Relaxed structures from a DFT study of the etch step (*Si)(*SiH)2SiF + HF(g) + HF(g) → (*Si)(*SiH)SiF2 + *SiH2 + HF(g) (HF breaking the Si-Si chain bond, with a second HF as the proton's relay) on Si(110), with one H on each top Si atom

They can include metastable forms, forms that only their symmetry keeps from distorting, and reference structures, such as a clean host or a free molecule. Many lattices were held, and may come from another functional. Learned potentials proposed many of the starting structures, and made any amorphous part.

A slab (3 F, 25 H and 60 Si atoms), relaxed in r2SCAN+rVV10 with the first 24 atoms held:
88
Lattice="11.531 0 0 0 10.8715 0 0 0 27.5" pbc="T T F"
H 0 0.874 6
H 3.844 0.874 6
H 7.687 0.874 6
H 1.922 3.203 6
H 5.766 3.203 6
H 9.609 3.203 6
H 0 6.309 6
H 3.844 6.309 6
H 7.687 6.309 6
H 1.922 8.639 6
H 5.766 8.639 6
H 9.609 8.639 6
Si 0 0 7.214
Si 3.844 0 7.214
Si 7.687 0 7.214
Si 1.922 4.077 7.214
Si 5.766 4.077 7.214
Si 9.609 4.077 7.214
Si 0 5.436 7.214
Si 3.844 5.436 7.214
Si 7.687 5.436 7.214
Si 1.922 9.513 7.214
Si 5.766 9.513 7.214
Si 9.609 9.513 7.214
Si 3.844 1.358 9.128
Si 7.689 1.358 9.127
Si 11.529 1.358 9.127
Si 1.921 2.715 9.126
Si 5.766 2.714 9.12
Si 9.609 2.718 9.127
Si 0 6.796 9.127
Si 3.844 6.8 9.121
Si 7.689 6.798 9.125
Si 1.921 8.155 9.126
Si 5.768 8.155 9.127
Si 9.61 8.155 9.127
Si 7.69 0.001 11.048
Si 1.921 4.08 11.04
Si 5.767 4.085 11.025
Si 9.608 4.077 11.044
Si 3.844 5.437 11.033
Si 7.689 5.439 11.042
Si 11.529 5.436 11.045
Si 1.922 9.514 11.043
Si 5.77 9.512 11.047
Si 9.608 9.508 11.05
Si 3.847 10.87 11.047
Si 11.529 10.87 11.045
Si 5.769 2.731 12.94
Si 3.848 6.803 12.943
Si 3.852 1.361 12.963
Si 7.687 1.363 12.965
Si 11.528 1.36 12.962
Si 1.926 2.71 12.951
Si 9.609 2.721 12.963
Si 0 6.791 12.966
Si 7.682 6.78 12.973
Si 9.605 8.145 12.969
Si 1.92 8.153 12.959
Si 5.772 8.157 12.97
Si 1.932 4.102 14.84
Si 5.763 4.097 14.852
Si 9.612 4.076 14.881
Si 7.696 5.427 14.906
Si 11.528 5.425 14.88
Si 3.848 5.453 14.862
Si 1.923 9.522 14.866
Si 5.766 9.524 14.882
Si 9.605 9.523 14.871
Si -0.001 10.86 14.866
Si 3.844 10.865 14.873
Si 7.686 10.87 14.878
H 0.004 0.862 16.08
H 3.827 0.864 16.088
H 7.694 0.871 16.089
F 5.683 3.048 16.089
H 1.947 3.212 16.059
H 9.627 3.196 16.087
H 0.016 6.293 16.095
H 3.814 6.333 16.066
H 7.71 6.323 16.096
H 5.764 8.648 16.092
H 1.918 8.652 16.08
H 9.612 8.656 16.087
H 3.212 3.472 17.304
F 5.797 5.234 17.838
H 5.078 4.654 17.99
F 3.603 3.756 18.105

A slab (3 F, 25 H and 60 Si atoms), relaxed in r2SCAN+rVV10 with the first 24 atoms held:
88
Lattice="11.531 0 0 0 10.8715 0 0 0 27.5" pbc="T T F"
H 0 0.874 6
H 3.844 0.874 6
H 7.687 0.874 6
H 1.922 3.203 6
H 5.766 3.203 6
H 9.609 3.203 6
H 0 6.309 6
H 3.844 6.309 6
H 7.687 6.309 6
H 1.922 8.639 6
H 5.766 8.639 6
H 9.609 8.639 6
Si 0 0 7.214
Si 3.844 0 7.214
Si 7.687 0 7.214
Si 1.922 4.077 7.214
Si 5.766 4.077 7.214
Si 9.609 4.077 7.214
Si 0 5.436 7.214
Si 3.844 5.436 7.214
Si 7.687 5.436 7.214
Si 1.922 9.513 7.214
Si 5.766 9.513 7.214
Si 9.609 9.513 7.214
Si 3.851 1.366 9.123
Si 7.684 1.363 9.133
Si 11.515 1.375 9.113
Si 1.921 2.709 9.118
Si 9.598 2.726 9.125
Si 0.003 6.79 9.121
Si 3.851 6.793 9.12
Si 7.686 6.785 9.137
Si 9.61 8.144 9.119
Si 1.923 8.153 9.122
Si 5.771 8.153 9.124
Si 5.764 2.73 9.155
Si 3.856 0.013 11.04
Si 11.507 0.031 11.029
Si 1.927 4.061 11.034
Si 0.006 5.412 11.024
Si 3.837 5.43 11.034
Si 5.78 9.525 11.032
Si 9.611 9.501 11.031
Si 1.901 9.577 10.99
Si 7.706 10.87 11.049
Si 5.766 4.063 11.119
Si 9.607 4.061 11.059
Si 7.684 5.417 11.059
Si 3.755 6.933 12.829
Si 0.009 6.794 12.91
Si 9.602 8.103 12.921
Si 5.749 8.159 12.934
Si 1.85 8.25 12.891
Si 3.854 1.337 12.987
Si 7.729 1.295 13.014
Si 0.007 1.36 12.973
Si 1.942 2.71 12.959
Si 5.803 2.653 13.043
Si 9.618 2.719 12.996
Si 7.653 6.769 12.973
H 5.009 4.977 14.378
Si 3.701 5.638 14.727
Si 1.953 4.107 14.843
Si 0.055 5.467 14.835
Si 9.66 9.421 14.835
Si 9.684 4.126 14.887
Si 7.754 5.462 14.934
Si 1.917 9.523 14.86
Si 5.765 9.472 14.867
Si 7.739 10.726 14.894
Si 3.856 10.833 14.888
Si 11.522 10.846 14.87
Si 6.199 3.711 15.136
F 7.125 2.642 15.923
H 0.07 6.347 16.042
H 3.931 6.38 15.994
H 9.705 8.538 16.039
H 1.904 8.585 16.023
H 3.858 0.837 16.097
H 11.472 0.835 16.089
H 2.025 3.303 16.097
H 9.744 3.28 16.113
H 7.754 6.353 16.133
H 5.735 8.566 16.055
H 7.824 0.555 16.197
F 5.027 3.714 16.284
H 4.175 2.862 17.576
F 3.612 2.439 18.184

A slab (3 F, 25 H and 60 Si atoms), relaxed in r2SCAN+rVV10 with the first 24 atoms held:
88
Lattice="11.531 0 0 0 10.8715 0 0 0 27.5" pbc="T T F"
H 0 0.874 6
H 3.844 0.874 6
H 7.687 0.874 6
H 1.922 3.203 6
H 5.766 3.203 6
H 9.609 3.203 6
H 0 6.309 6
H 3.844 6.309 6
H 7.687 6.309 6
H 1.922 8.639 6
H 5.766 8.639 6
H 9.609 8.639 6
Si 0 0 7.214
Si 3.844 0 7.214
Si 7.687 0 7.214
Si 1.922 4.077 7.214
Si 5.766 4.077 7.214
Si 9.609 4.077 7.214
Si 0 5.436 7.214
Si 3.844 5.436 7.214
Si 7.687 5.436 7.214
Si 1.922 9.513 7.214
Si 5.766 9.513 7.214
Si 9.609 9.513 7.214
Si 0.001 1.358 9.126
Si 3.842 1.358 9.127
Si 7.688 1.358 9.127
Si 1.921 2.718 9.127
Si 5.765 2.714 9.123
Si 9.61 2.716 9.123
Si 0.001 6.795 9.127
Si 3.843 6.797 9.125
Si 7.687 6.799 9.122
Si 1.921 8.154 9.127
Si 5.765 8.155 9.126
Si 9.61 8.154 9.126
Si 0 0.001 11.045
Si 1.919 4.077 11.044
Si 5.765 4.083 11.035
Si 9.611 4.078 11.034
Si -0.001 5.437 11.046
Si 3.841 5.436 11.042
Si 7.689 5.435 11.034
Si 1.919 9.51 11.046
Si 5.765 9.514 11.045
Si 9.611 9.511 11.045
Si 3.841 10.87 11.045
Si 7.689 10.87 11.044
Si 5.766 2.704 12.943
Si 7.688 6.795 12.948
Si 3.836 1.357 12.964
Si 7.698 1.359 12.962
Si 11.526 1.362 12.962
Si 1.918 2.72 12.964
Si 9.61 2.731 12.955
Si 3.846 6.798 12.956
Si 11.529 6.784 12.974
Si 1.916 8.15 12.965
Si 5.768 8.156 12.965
Si 9.613 8.152 12.963
Si 5.771 4.125 14.808
Si 1.914 4.081 14.879
Si 9.613 4.075 14.881
Si 3.83 5.432 14.871
Si 7.705 5.442 14.87
Si 11.526 5.426 14.895
Si 1.919 9.522 14.87
Si 5.768 9.524 14.874
Si 9.609 9.517 14.874
Si 3.842 10.861 14.873
Si 7.691 10.863 14.872
Si 11.528 10.864 14.87
H 9.604 3.145 16.044
H 3.842 0.866 16.082
H 7.694 0.866 16.084
H 11.529 0.863 16.083
H 1.928 3.207 16.089
H 3.863 6.3 16.087
H 7.655 6.327 16.069
H 11.529 6.302 16.102
H 9.609 8.644 16.085
H 1.917 8.65 16.084
H 5.769 8.652 16.086
F 5.789 3.163 16.164
H 6.864 3.117 17.376
F 9.274 5.065 17.934
H 8.653 4.37 18.041
F 7.521 3.131 18.054

A slab (3 F, 25 H and 60 Si atoms), relaxed in r2SCAN+rVV10 with the first 24 atoms held:
88
Lattice="11.531 0 0 0 10.8715 0 0 0 27.5" pbc="T T F"
H 0 0.874 6
H 3.844 0.874 6
H 7.687 0.874 6
H 1.922 3.203 6
H 5.766 3.203 6
H 9.609 3.203 6
H 0 6.309 6
H 3.844 6.309 6
H 7.687 6.309 6
H 1.922 8.639 6
H 5.766 8.639 6
H 9.609 8.639 6
Si 0 0 7.214
Si 3.844 0 7.214
Si 7.687 0 7.214
Si 1.922 4.077 7.214
Si 5.766 4.077 7.214
Si 9.609 4.077 7.214
Si 0 5.436 7.214
Si 3.844 5.436 7.214
Si 7.687 5.436 7.214
Si 1.922 9.513 7.214
Si 5.766 9.513 7.214
Si 9.609 9.513 7.214
Si -0.001 1.359 9.126
Si 3.842 1.36 9.126
Si 7.688 1.359 9.129
Si 1.92 2.717 9.126
Si 5.765 2.715 9.123
Si 9.609 2.717 9.126
Si 3.844 6.798 9.124
Si 7.688 6.797 9.123
Si 11.529 6.795 9.126
Si 1.92 8.153 9.126
Si 5.766 8.154 9.125
Si 9.609 8.155 9.127
Si 3.842 0.001 11.043
Si 7.687 0.002 11.05
Si 11.53 0 11.044
Si 1.917 4.078 11.042
Si 5.767 4.08 11.037
Si 9.607 4.073 11.046
Si 3.842 5.432 11.036
Si 7.689 5.436 11.037
Si 11.526 5.435 11.043
Si 1.92 9.514 11.041
Si 5.766 9.516 11.039
Si 9.608 9.513 11.045
Si 3.844 6.808 12.941
Si 7.687 1.344 12.982
Si 3.839 1.362 12.96
Si 11.528 1.356 12.965
Si 1.917 2.719 12.958
Si 5.768 2.712 12.952
Si 9.605 2.712 12.964
Si 7.685 6.797 12.951
Si 11.526 6.795 12.96
Si 1.914 8.156 12.959
Si 5.767 8.161 12.958
Si 9.607 8.158 12.965
Si 5.78 4.097 14.85
Si 3.836 5.414 14.832
Si 1.907 4.082 14.872
Si 9.612 4.08 14.872
Si 7.703 5.438 14.867
Si 11.525 5.433 14.872
Si 1.917 9.524 14.866
Si 5.75 9.522 14.869
Si 9.605 9.508 14.887
Si 7.682 10.847 14.901
Si 3.835 10.869 14.868
Si 11.521 10.858 14.872
H 3.811 6.317 16.045
H 0 0.862 16.082
H 3.835 0.869 16.08
H 7.677 0.856 16.105
H 1.928 3.217 16.089
H 9.609 3.215 16.088
H 7.709 6.321 16.07
H 11.528 6.302 16.087
H 1.925 8.647 16.077
H 5.701 8.629 16.062
H 9.63 8.624 16.088
F 5.76 3.152 16.164
H 4.973 6.434 17.175
F 5.557 6.473 17.909
H 6.85 7.621 17.932
F 7.56 8.227 17.886

A slab (3 F, 25 H and 60 Si atoms), relaxed in r2SCAN+rVV10 with the first 24 atoms held:
88
Lattice="11.531 0 0 0 10.8715 0 0 0 27.5" pbc="T T F"
H 0 0.874 6
H 3.844 0.874 6
H 7.687 0.874 6
H 1.922 3.203 6
H 5.766 3.203 6
H 9.609 3.203 6
H 0 6.309 6
H 3.844 6.309 6
H 7.687 6.309 6
H 1.922 8.639 6
H 5.766 8.639 6
H 9.609 8.639 6
Si 0 0 7.214
Si 3.844 0 7.214
Si 7.687 0 7.214
Si 1.922 4.077 7.214
Si 5.766 4.077 7.214
Si 9.609 4.077 7.214
Si 0 5.436 7.214
Si 3.844 5.436 7.214
Si 7.687 5.436 7.214
Si 1.922 9.513 7.214
Si 5.766 9.513 7.214
Si 9.609 9.513 7.214
Si 0.001 1.358 9.126
Si 3.843 1.358 9.127
Si 7.687 1.359 9.127
Si 1.922 2.717 9.126
Si 5.765 2.715 9.123
Si 9.61 2.716 9.125
Si 0 6.796 9.126
Si 3.843 6.797 9.124
Si 7.687 6.799 9.123
Si 1.921 8.155 9.127
Si 5.764 8.155 9.126
Si 9.61 8.155 9.127
Si 3.842 0.002 11.048
Si 7.684 0.002 11.048
Si 1.921 4.075 11.044
Si 5.763 4.082 11.035
Si 9.61 4.077 11.041
Si 0.001 5.435 11.042
Si 3.841 5.436 11.038
Si 7.687 5.433 11.034
Si 1.923 9.511 11.046
Si 5.763 9.514 11.046
Si 9.607 9.516 11.043
Si 0.001 10.87 11.044
Si 7.683 6.807 12.941
Si 0.003 1.357 12.963
Si 3.843 1.36 12.968
Si 7.681 1.362 12.967
Si 1.922 2.721 12.966
Si 5.761 2.729 12.957
Si 9.608 2.711 12.954
Si 0.002 6.794 12.959
Si 3.846 6.783 12.961
Si 1.926 8.15 12.964
Si 5.757 8.157 12.967
Si 9.614 8.155 12.959
Si 7.693 5.409 14.829
Si 1.918 4.084 14.878
Si 5.747 4.096 14.875
Si 9.62 4.075 14.863
Si 0 5.428 14.869
Si 3.827 5.444 14.896
Si 1.926 9.519 14.871
Si 5.765 9.522 14.878
Si 9.607 9.523 14.866
Si 0.002 10.858 14.869
Si 3.844 10.866 14.88
Si 7.686 10.864 14.876
H 7.722 6.331 16.029
H 3.841 0.868 16.09
H 7.695 0.862 16.089
H 11.529 0.859 16.082
F 5.795 3.084 16.135
H 1.909 3.212 16.09
H 9.6 3.217 16.085
H 11.517 6.3 16.082
H 3.801 6.353 16.075
H 1.92 8.647 16.084
H 5.768 8.643 16.087
H 9.609 8.646 16.078
H 8.012 5.6 17.42
F 5.334 5.329 17.969
F 7.929 5.16 18.247
H 6.199 5.13 18.263

A slab (3 F, 25 H and 60 Si atoms), relaxed in r2SCAN+rVV10 with the first 24 atoms held:
88
Lattice="11.531 0 0 0 10.8715 0 0 0 27.5" pbc="T T F"
H 0 0.874 6
H 3.844 0.874 6
H 7.687 0.874 6
H 1.922 3.203 6
H 5.766 3.203 6
H 9.609 3.203 6
H 0 6.309 6
H 3.844 6.309 6
H 7.687 6.309 6
H 1.922 8.639 6
H 5.766 8.639 6
H 9.609 8.639 6
Si 0 0 7.214
Si 3.844 0 7.214
Si 7.687 0 7.214
Si 1.922 4.077 7.214
Si 5.766 4.077 7.214
Si 9.609 4.077 7.214
Si 0 5.436 7.214
Si 3.844 5.436 7.214
Si 7.687 5.436 7.214
Si 1.922 9.513 7.214
Si 5.766 9.513 7.214
Si 9.609 9.513 7.214
Si 0.001 1.359 9.126
Si 3.842 1.358 9.127
Si 7.688 1.358 9.127
Si 1.922 2.718 9.127
Si 5.765 2.714 9.124
Si 9.61 2.716 9.122
Si 0.001 6.796 9.127
Si 3.843 6.797 9.125
Si 7.687 6.799 9.123
Si 1.921 8.154 9.127
Si 5.765 8.155 9.126
Si 9.611 8.154 9.126
Si 0.002 0.001 11.045
Si 1.92 4.078 11.044
Si 5.766 4.084 11.036
Si 9.611 4.079 11.033
Si 0.001 5.438 11.046
Si 3.842 5.436 11.042
Si 7.69 5.437 11.036
Si 1.921 9.51 11.047
Si 5.766 9.513 11.045
Si 9.613 9.512 11.044
Si 3.842 10.869 11.045
Si 7.689 10.869 11.045
Si 5.767 2.704 12.944
Si 7.691 6.799 12.95
Si 3.837 1.358 12.963
Si 7.698 1.359 12.961
Si 11.528 1.364 12.96
Si 1.92 2.722 12.964
Si 9.611 2.73 12.951
Si 0 6.783 12.976
Si 3.847 6.797 12.958
Si 1.918 8.15 12.966
Si 5.768 8.156 12.966
Si 9.617 8.154 12.963
Si 5.775 4.126 14.807
Si 1.914 4.081 14.881
Si 9.616 4.071 14.876
Si 3.831 5.43 14.874
Si 7.711 5.441 14.867
Si 11.527 5.426 14.898
Si 1.92 9.523 14.871
Si 5.769 9.526 14.874
Si 9.613 9.52 14.874
Si -0.001 10.866 14.868
Si 3.843 10.863 14.873
Si 7.693 10.864 14.872
H 9.6 3.139 16.038
H 0.001 0.866 16.082
H 3.844 0.868 16.083
H 7.695 0.869 16.083
H 1.927 3.205 16.09
H 3.864 6.3 16.088
H 7.66 6.312 16.077
H 11.525 6.298 16.107
H 9.613 8.646 16.085
H 1.918 8.653 16.086
H 5.768 8.655 16.087
F 5.814 3.172 16.169
H 6.899 3.297 17.378
F 9.509 5.153 17.859
H 8.809 4.542 17.984
F 7.548 3.405 18.055
